Relaxed crystal structures

Na2PtTe2 (Immm), relaxed in HSE06+D3:
{"group": "Immm", "cell": {"a": 3.937, "b": 5.871, "c": 12.263}, "sites": [["Te", "4i", 0, 0, 0.1394], ["Pt", "2b", 0, 0.5, 0.5], ["Na", "4j", 0.5, 0, 0.3432]]}

Ag2PtO2 (Immm), relaxed in HSE06+D3:
{"group": "Immm", "cell": {"a": 3.031, "b": 4.564, "c": 9.751}, "sites": [["O", "4i", 0, 0, 0.1374], ["Pt", "2b", 0, 0.5, 0.5], ["Ag", "4j", 0.5, 0, 0.3573]]}

Ag2PdO2 (Immm), relaxed in HSE06+D3:
{"group": "Immm", "cell": {"a": 2.972, "b": 4.503, "c": 9.852}, "sites": [["O", "4i", 0, 0, 0.1378], ["Pd", "2b", 0, 0.5, 0.5], ["Ag", "4j", 0.5, 0, 0.356]]}

Y2Te3 (Immm), relaxed in r2SCANh:
{"group": "Immm", "cell": {"a": 4.345, "b": 6.127, "c": 13.454}, "sites": [["Y", "4i", 0, 0, 0.1617], ["Te", "2b", 0, 0.5, 0.5], ["Te", "4j", 0.5, 0, 0.3224]]}

Bi2Te3 (Immm), relaxed in HSE06+D3:
{"group": "Immm", "cell": {"a": 4.278, "b": 6.142, "c": 12.676}, "sites": [["Bi", "4i", 0, 0, 0.1764], ["Te", "2b", 0, 0.5, 0.5], ["Te", "4j", 0.5, 0, 0.3494]]}

Sc2Te3 (Immm), relaxed in HSE06+D3:
{"group": "Immm", "cell": {"a": 4.009, "b": 5.749, "c": 12.2}, "sites": [["Sc", "4i", 0, 0, 0.1669], ["Te", "2b", 0, 0.5, 0.5], ["Te", "4j", 0.5, 0, 0.335]]}

Ca2TeI2 (Immm), relaxed in HSE06+D3:
{"group": "Immm", "cell": {"a": 4.376, "b": 6.322, "c": 13.148}, "sites": [["Ca", "4i", 0, 0, 0.155], ["Te", "2b", 0, 0.5, 0.5], ["I", "4j", 0.5, 0, 0.3299]]}
